Relaxed surfaces of Zr4Mn3Co2Fe3 (Amm2)

Miller indices refer to the conventional cell with roughly a = 8.3 Å, b = 5.0 Å, c = 8.8 Å. A slab's termination, or an adsorbate's site, needn't be the most stable one. Unless it was free, the lattice is the bulk crystal's, which may come from another functional.

A (001) slab (6 Co, 9 Fe, 9 Mn and 12 Zr atoms, net moment 47.5 μB), relaxed in r2SCAN with the first 12 atoms held:
36
Lattice="4.9927 0 0 0 8.3953 0 0 0 26.7464" pbc="T T F"
Mn 2.496 0 11.876
Zr 0 1.579 11.934
Zr 0 6.817 11.934
Fe 1.245 4.198 12.678
Fe 3.747 4.198 12.678
Mn 2.496 2.079 13.425
Mn 2.496 6.316 13.425
Co 1.226 0 14.091
Co 3.767 0 14.091
Zr 0 2.641 14.858
Fe 2.496 4.198 14.871
Zr 0 5.755 14.858
Mn 0 0 7.452
Zr 2.496 1.667 7.554
Zr 2.496 6.728 7.554
Fe 1.296 4.198 8.388
Fe 3.697 4.198 8.388
Mn 0 2.082 9.046
Mn 0 6.313 9.046
Co 1.278 0 9.679
Co 3.714 0 9.679
Zr 2.496 2.624 10.486
Fe 0 4.198 10.532
Zr 2.496 5.771 10.486
Mn 0 0 16.213
Zr 2.496 1.587 16.315
Zr 2.496 6.809 16.315
Fe 1.262 4.198 17.071
Fe 3.731 4.198 17.071
Mn 0 2.047 17.856
Mn 0 6.348 17.856
Co 1.359 0 18.305
Co 3.634 0 18.305
Zr 2.496 2.603 19.208
Fe 0 4.198 19.167
Zr 2.496 5.793 19.208

A (011) slab (6 Co, 9 Fe, 9 Mn and 12 Zr atoms, net moment 47.9 μB), relaxed in r2SCAN with the first 12 atoms held:
36
Lattice="5.0376 0 0 0 8.3953 0 0 0 26.5652" pbc="T T F"
Zr 2.625 2.641 11.837
Fe 0.115 4.198 11.838
Zr 2.625 5.755 11.837
Co 1.352 0 12.522
Mn 3.835 0 12.527
Mn 0.143 2.079 13.295
Mn 0.143 6.316 13.295
Fe 1.399 4.198 14.011
Fe 3.912 4.198 14.012
Co 0.093 0 14.729
Zr 2.649 1.579 14.724
Zr 2.649 6.817 14.724
Zr 5.026 2.644 7.513
Zr 5.026 5.752 7.513
Fe 2.618 4.198 7.563
Mn 1.279 0 8.144
Co 3.876 0 8.482
Mn 2.604 2.093 8.945
Mn 2.604 6.302 8.945
Fe 1.347 4.198 9.657
Fe 3.896 4.198 9.671
Co 2.561 0 10.408
Zr 0.101 1.598 10.376
Zr 0.101 6.797 10.376
Fe 2.676 4.198 16.146
Zr 0.149 2.624 16.181
Zr 0.149 5.771 16.181
Mn 1.339 0 16.915
Co 3.917 0 16.858
Mn 2.693 2.114 17.642
Mn 2.693 6.281 17.642
Fe 1.387 4.198 18.314
Fe 4.025 4.198 18.284
Co 2.807 0 18.883
Zr 0.162 1.649 19.058
Zr 0.162 6.747 19.058

A (100) slab (4 Co, 6 Fe, 6 Mn and 8 Zr atoms, net moment 31 μB), relaxed in r2SCAN with the first 8 atoms held:
24
Lattice="5.0376 0 0 2.5634 4.3366 0 0 0 30.2122" pbc="T T F"
Zr 2.536 1.447 13.255
Mn 5.092 2.905 13.816
Zr 7.597 4.334 14.317
Co 2.477 0.002 15.895
Co 1.262 2.132 15.895
Mn 3.746 2.137 15.895
Zr 7.597 4.334 17.474
Mn 5.092 2.905 17.974
Mn 3.797 2.166 7.429
Co 2.526 0.026 7.725
Co 1.308 2.161 7.725
Zr 0.014 0.008 9.011
Mn 5.092 2.905 9.606
Zr 2.55 1.455 10.145
Fe 5.068 1.446 11.698
Fe 3.824 3.627 11.698
Fe 6.355 3.626 11.708
Zr 2.533 1.445 18.505
Fe 5.063 1.455 20.099
Fe 3.829 3.618 20.099
Fe 6.34 3.617 20.099
Zr 2.547 1.453 21.556
Mn 5.08 2.898 22.3
Zr 0.018 0.01 22.591

A (102) slab (6 Co, 9 Fe, 9 Mn and 12 Zr atoms, net moment 48.8 μB), relaxed in r2SCAN with the first 12 atoms held:
36
Lattice="4.9927 0 0 2.4964 9.4672 0 0 0 25.9778" pbc="T T F"
Zr 2.496 1.03 11.38
Mn 2.496 4.016 11.395
Mn 2.496 6.575 11.808
Fe 2.496 9.122 12.111
Zr 4.993 2.643 12.177
Zr 4.993 7.736 12.819
Co 3.767 5.04 13.36
Co 6.219 5.04 13.36
Mn 2.496 2.888 13.73
Fe 1.245 0.664 14.047
Fe 3.747 0.664 14.047
Zr 2.496 7.465 14.598
Mn 4.993 1.964 7.481
Zr 2.496 8.443 7.646
Mn 4.993 4.664 7.81
Fe 4.993 7.183 8.335
Zr 2.496 0.678 8.374
Zr 2.496 5.614 8.963
Co 1.265 3.079 9.417
Co 3.728 3.079 9.417
Mn 4.993 0.899 9.831
Fe 3.734 8.124 10.181
Fe 6.251 8.124 10.181
Zr 4.993 5.432 10.695
Zr 4.993 3.076 15.268
Mn 4.993 6.017 15.311
Mn 4.993 8.595 15.631
Fe 2.496 1.647 15.982
Zr 2.496 4.703 16.235
Zr 4.993 0.269 16.629
Co 3.672 7.195 17.168
Co 6.314 7.195 17.168
Fe 1.227 2.539 17.81
Fe 3.766 2.539 17.81
Mn 4.993 5.008 17.786
Zr 4.993 9.32 18.302

A (302) slab (10 Co, 15 Fe, 15 Mn and 20 Zr atoms, net moment 77.7 μB), relaxed in r2SCAN with the first 20 atoms held:
60
Lattice="4.9927 0 0 2.4964 15.5817 0 0 0 26.5588" pbc="T T F"
Zr 4.993 8.409 11.103
Fe 1.245 5.734 11.24
Fe 3.747 5.734 11.24
Zr 2.496 3.045 11.368
Mn 2.496 14.692 11.986
Mn 4.993 11.191 12.215
Fe 2.496 7.581 12.421
Zr 4.993 3.696 13.045
Co 1.27 0.976 13.18
Co 3.722 0.976 13.18
Zr 4.993 13.89 13.347
Mn 2.496 5.221 13.427
Zr 2.496 12.095 13.46
Fe 3.742 9.42 13.597
Fe 6.244 9.42 13.597
Zr 4.993 6.731 13.726
Mn 2.496 2.796 14.344
Mn 2.496 14.877 14.573
Fe 4.993 11.267 14.779
Zr 2.496 7.382 15.403
Mn 4.993 3.76 7.449
Fe 2.496 0.367 7.889
Zr 2.496 11.79 8.339
Zr 4.993 6.536 8.631
Mn 4.993 13.506 8.597
Zr 2.496 4.665 8.757
Co 3.775 9.255 8.79
Co 6.21 9.255 8.79
Fe 1.255 2.077 8.994
Fe 3.738 2.077 8.994
Zr 2.496 15.021 8.981
Mn 4.993 11.113 9.635
Mn 2.496 7.416 9.769
Fe 4.993 3.908 10.064
Zr 2.496 0.001 10.698
Co 3.725 12.894 10.779
Co 6.26 12.894 10.779
Zr 2.496 10.205 11.01
Mn 4.993 1.533 11.103
Co 1.235 4.663 15.545
Co 3.757 4.663 15.545
Zr 4.993 1.999 15.662
Zr 2.496 0.201 15.775
Mn 4.993 8.888 15.754
Fe 3.754 13.097 15.979
Fe 6.231 13.097 15.979
Zr 2.496 10.434 16.063
Mn 4.993 6.426 16.763
Mn 2.496 3.066 17.011
Fe 2.496 14.918 17.109
Co 3.753 8.281 17.77
Co 6.233 8.281 17.77
Zr 4.993 10.996 17.762
Zr 2.496 5.852 18.042
Fe 1.25 1.166 18.138
Fe 3.743 1.166 18.138
Zr 4.993 3.855 18.079
Mn 2.496 12.532 18.2
Zr 4.993 14.125 18.379
Mn 2.496 9.976 19.024

A (111) slab (6 Co, 9 Fe, 9 Mn and 12 Zr atoms, net moment 48.5 μB), relaxed in r2SCAN with the first 12 atoms held:
36
Lattice="5.0376 0 0 -2.5634 9.4492 0 0 0 25.9295" pbc="T T F"
Fe 2.589 1.075 11.44
Zr 2.56 4.067 11.353
Mn 0.054 7.973 11.762
Co 0.003 5.468 12.081
Zr 0.062 2.459 12.153
Zr 2.56 6.872 12.802
Fe 1.349 0.077 13.371
Fe 3.874 0.077 13.37
Mn 2.618 2.288 13.706
Co -1.212 4.49 13.973
Mn 1.272 4.488 13.978
Zr 0.062 7.151 14.577
Fe 0.035 3.203 7.682
Zr 0.01 6.154 7.676
Mn 0.03 0.356 7.807
Zr 2.557 4.389 8.331
Co 2.442 7.353 8.324
Zr -0.001 8.977 8.976
Fe 1.303 2.051 9.494
Fe 3.851 2.051 9.497
Mn 0.059 4.291 9.863
Mn -1.289 6.484 10.141
Co 1.247 6.47 10.156
Zr 2.536 9.136 10.728
Zr 0.09 2.042 15.223
Fe 2.587 8.556 15.311
Mn 2.594 5.979 15.582
Co 2.584 3.501 15.893
Zr 2.636 0.434 16.141
Zr 0.043 4.896 16.573
Fe -1.201 7.488 17.143
Fe 1.344 7.481 17.17
Co 1.271 2.722 17.573
Mn 0.183 0.318 17.702
Mn 3.833 2.652 17.872
Zr 2.554 5.271 18.275

A (110) slab (10 Co, 15 Fe, 15 Mn and 20 Zr atoms, net moment 80.8 μB), relaxed in r2SCAN with the first 22 atoms held:
60
Lattice="8.7511 0 0 0 9.7678 0 0 0 24.9323" pbc="T T F"
Co 2.223 1.903 10.699
Co 6.598 1.925 10.738
Mn 2.889 4.339 10.729
Fe 3.636 6.799 10.721
Fe 8.011 6.796 10.716
Mn 7.264 9.257 10.708
Zr 0.004 3.909 10.984
Zr 1.456 8.774 10.995
Mn 4.438 2.552 11.791
Fe 5.818 7.436 11.791
Zr 0.004 1.195 12.598
Zr 1.456 6.098 12.587
Co 6.598 3.179 12.845
Mn 2.889 0.765 12.854
Co 2.223 3.201 12.883
Mn 7.264 5.615 12.874
Fe 3.636 8.072 12.862
Fe 8.011 8.075 12.867
Zr 5.832 0.282 13.141
Zr 4.38 5.185 13.13
Mn 0.063 3.828 13.937
Fe 1.443 8.712 13.937
Mn 4.496 0.108 7.543
Fe 5.761 4.97 7.671
Zr 1.481 3.572 8.315
Zr 8.71 8.48 8.344
Mn 7.307 3.094 8.475
Mn 2.852 8.021 8.506
Fe 3.643 5.469 8.633
Fe 8.004 5.555 8.627
Co 6.612 0.619 8.712
Co 2.312 0.76 8.674
Zr 4.437 2.642 8.864
Zr 5.783 7.458 8.854
Mn 0.074 1.3 9.665
Fe 1.42 6.16 9.664
Zr 5.838 4.801 10.469
Zr 4.375 9.671 10.46
Zr 4.369 2.466 14.746
Zr 5.837 7.359 14.736
Mn 7.245 2.06 15.011
Co 2.205 4.451 15.033
Co 6.578 4.462 14.983
Mn 2.927 6.924 15.027
Fe 8.029 9.349 15.046
Fe 3.644 9.355 15.008
Zr 1.431 1.604 15.26
Zr 0.024 6.527 15.256
Fe 5.827 0.193 16.094
Mn 4.416 5.042 16.076
Zr 8.651 3.858 16.821
Zr 1.496 8.715 16.839
Co 6.585 5.694 16.92
Co 2.071 5.779 16.906
Fe 3.7 0.791 17.071
Fe 8.02 0.944 17.069
Mn 2.839 3.245 17.245
Zr 4.399 7.706 17.345
Mn 7.321 8.109 17.255
Zr 5.806 2.775 17.415

A (211) slab (8 Co, 12 Fe, 12 Mn and 16 Zr atoms, net moment 62.6 μB), relaxed in r2SCAN with the first 18 atoms held:
48
Lattice="5.0376 0 0 -0.0893 12.0709 0 0 0 26.82" pbc="T T F"
Zr 2.536 6.636 11.295
Co 0.003 2.722 11.409
Mn 0.054 5.198 11.906
Mn 2.528 11.261 11.934
Fe 0.026 7.718 12.415
Zr 2.56 3.823 12.54
Mn 1.272 1.187 12.894
Co 3.826 1.191 12.89
Zr -0.004 10.582 13.288
Zr 2.536 8.802 13.532
Fe 1.31 6.156 13.926
Fe 3.823 6.156 13.926
Zr 0.062 3.52 14.311
Co 2.477 11.676 14.425
Mn 2.618 2.082 14.922
Mn 0.054 8.145 14.95
Fe 2.589 4.602 15.431
Zr 0.085 0.707 15.556
Zr 2.425 3.182 7.735
Fe 1.329 0.396 8.047
Fe 3.822 0.36 8.041
Zr 0.012 9.858 8.316
Co 2.387 5.836 8.626
Mn 2.529 8.315 8.787
Mn 0.003 2.357 8.892
Fe 2.51 10.842 9.416
Zr -0.013 6.875 9.464
Co 1.26 4.274 9.903
Mn 3.754 4.288 9.918
Zr 2.546 1.65 10.293
Zr -0.03 11.957 10.557
Fe 1.255 9.269 10.868
Fe 3.795 9.27 10.864
Co 1.271 10.167 15.947
Mn 3.751 10.173 15.959
Zr 2.559 7.44 16.277
Zr 0.048 5.663 16.522
Fe 1.329 3.049 16.916
Fe 3.868 3.051 16.928
Zr 2.623 0.496 17.389
Co 0.035 8.619 17.409
Mn 2.572 4.987 17.989
Mn 0.015 11.105 18.066
Fe 0.108 1.556 18.319
Zr 2.512 9.605 18.462
Co 3.775 7.032 18.578
Mn 1.22 7.011 18.896
Zr 0.015 4.239 19.125

A (101) slab (8 Co, 12 Fe, 12 Mn and 16 Zr atoms, net moment 64.3 μB), relaxed in r2SCAN with the first 18 atoms held:
48
Lattice="4.9927 0 0 0 12.127 0 0 0 26.9577" pbc="T T F"
Zr 0 6.594 11.311
Zr 2.496 8.376 11.55
Co 1.27 11.026 11.904
Co 3.722 11.026 11.904
Zr 0 1.593 12.301
Fe 2.496 5.525 12.444
Mn 0 9.106 12.943
Mn 2.496 3.015 12.972
Mn 2.496 0.458 13.399
Zr 0 4.438 13.558
Fe 1.251 7.1 13.955
Fe 3.742 7.1 13.955
Zr 2.496 9.751 14.34
Zr 0 11.534 14.579
Co 1.226 2.057 14.933
Co 3.767 2.057 14.933
Zr 2.496 4.75 15.33
Fe 0 8.683 15.473
Zr 0 9.991 7.718
Fe 1.283 0.751 8.009
Fe 3.709 0.751 8.009
Zr 2.496 3.411 8.366
Zr 0 5.448 8.554
Co 1.321 7.987 8.925
Co 3.672 7.987 8.925
Zr 2.496 10.544 9.334
Fe 0 2.41 9.371
Mn 2.496 5.952 9.778
Mn 0 11.969 9.923
Mn 0 9.438 10.409
Zr 2.496 1.262 10.562
Fe 1.254 3.956 10.897
Fe 3.739 3.956 10.897
Mn 2.496 0.165 15.99
Mn 0 6.172 15.962
Mn 0 3.557 16.481
Zr 2.496 7.602 16.596
Fe 1.245 10.235 16.999
Fe 3.748 10.235 16.999
Zr 0 0.71 17.403
Zr 2.496 2.628 17.604
Co 1.241 5.202 17.876
Co 3.752 5.202 17.876
Zr 0 7.851 18.351
Fe 2.496 11.865 18.391
Mn 0 3.358 19.141
Mn 2.496 9.272 19.068
Mn 2.496 6.604 19.434

A (013) slab (10 Co, 15 Fe, 15 Mn and 20 Zr atoms, net moment 78.2 μB), relaxed in r2SCAN with the first 24 atoms held:
60
Lattice="8.3953 0 0 0 8.6736 0 0 0 26.4124" pbc="T T F"
Fe 4.198 2.811 11.343
Zr 1.579 4.261 11.328
Zr 6.817 4.261 11.328
Zr 2.641 7.149 11.334
Zr 5.755 7.149 11.334
Co 0 8.594 11.291
Mn 2.079 1.354 11.356
Mn 6.316 1.354 11.356
Mn 0 6.446 12.537
Fe 4.198 0.624 12.605
Co 0 2.115 12.573
Fe 4.198 4.961 12.599
Co 0 4.231 13.809
Zr 1.579 8.572 13.847
Zr 6.817 8.572 13.847
Zr 2.641 2.786 13.853
Zr 5.755 2.786 13.853
Mn 2.079 5.665 13.875
Mn 6.316 5.665 13.875
Fe 4.198 7.121 13.861
Fe 4.198 0.598 15.118
Mn 0 2.083 15.056
Fe 4.198 4.935 15.124
Co 0 6.425 15.091
Mn 0 6.422 7.438
Fe 4.198 0.716 7.737
Co 0 2.235 7.732
Fe 4.198 4.986 7.736
Zr 2.599 2.89 8.792
Zr 5.796 2.89 8.792
Mn 2.083 5.72 8.846
Mn 6.313 5.72 8.846
Zr 1.62 8.609 8.787
Zr 6.776 8.609 8.787
Co 0 4.306 8.866
Fe 4.198 7.182 8.889
Mn 0 2.091 10.007
Co 0 6.481 10.03
Fe 4.198 0.67 10.078
Fe 4.198 4.979 10.104
Co 0 8.545 16.318
Mn 2.072 1.3 16.416
Mn 6.323 1.3 16.416
Fe 4.198 2.757 16.395
Zr 1.571 4.22 16.351
Zr 6.824 4.22 16.351
Zr 2.64 7.115 16.356
Zr 5.755 7.115 16.356
Fe 4.198 4.875 17.627
Mn 0 6.469 17.582
Fe 4.198 0.618 17.681
Co 0 1.928 17.676
Co 0 4.119 18.521
Fe 4.198 7.123 18.689
Zr 2.562 2.725 18.791
Zr 5.833 2.725 18.791
Zr 1.605 8.515 18.837
Zr 6.79 8.515 18.837
Mn 2.084 5.597 18.957
Mn 6.311 5.597 18.957

A (113) slab (10 Co, 15 Fe, 15 Mn and 20 Zr atoms, net moment 79.8 μB), relaxed in r2SCAN with the first 24 atoms held:
60
Lattice="8.6736 0 0 -4.3627 8.765 0 0 0 26.6252" pbc="T T F"
Zr 1.473 4.788 11.118
Mn -1.406 5.319 11.301
Zr 4.36 5.807 11.418
Co 0.028 7.329 11.835
Fe -0.676 2.931 11.888
Fe 3.661 2.933 11.882
Zr 0.05 0.066 12.325
Mn 2.957 0.537 12.496
Zr 5.835 1.081 12.636
Mn 2.176 6.971 13.029
Fe 1.5 2.57 13.091
Co -2.166 6.961 13.063
Zr 5.835 4.064 13.531
Mn 2.957 4.595 13.713
Zr 0.05 5.083 13.83
Co 4.39 6.606 14.248
Fe -0.65 2.209 14.295
Fe 3.687 2.207 14.3
Zr 0.05 8.107 14.737
Mn 2.957 8.578 14.908
Zr 1.525 0.358 15.048
Mn -2.135 6.247 15.442
Fe 5.863 1.846 15.504
Co 2.196 6.237 15.476
Zr 0.143 1.259 7.618
Mn 2.981 1.83 7.667
Zr 5.938 2.667 8.024
Mn 2.055 8.487 8.146
Fe 1.417 3.844 8.381
Co -2.166 8.406 8.415
Zr 5.746 5.725 8.746
Mn 2.875 5.999 8.791
Zr -0.003 6.491 8.991
Co 4.29 8.037 9.445
Fe 3.683 3.609 9.459
Fe -0.702 3.674 9.459
Zr 4.408 0.788 9.957
Mn 7.299 1.257 10.072
Zr 1.501 1.785 10.254
Mn -2.182 7.683 10.648
Co 2.117 7.671 10.617
Fe 5.827 3.309 10.68
Zr 1.509 3.355 15.945
Mn -1.338 3.846 16.09
Zr 4.399 4.39 16.245
Fe -0.634 1.488 16.719
Fe 3.706 1.486 16.695
Co 0.111 5.847 16.65
Zr 4.493 7.418 17.266
Mn -1.33 7.81 17.386
Zr 1.488 8.389 17.447
Co -1.971 5.4 17.779
Fe 1.531 1.177 17.852
Mn 2.264 5.595 17.891
Zr 5.861 2.609 18.306
Mn 2.989 3.17 18.584
Zr 0.046 3.71 18.617
Co 4.656 5.059 18.717
Fe 3.751 0.82 18.975
Fe 8.076 0.849 18.977
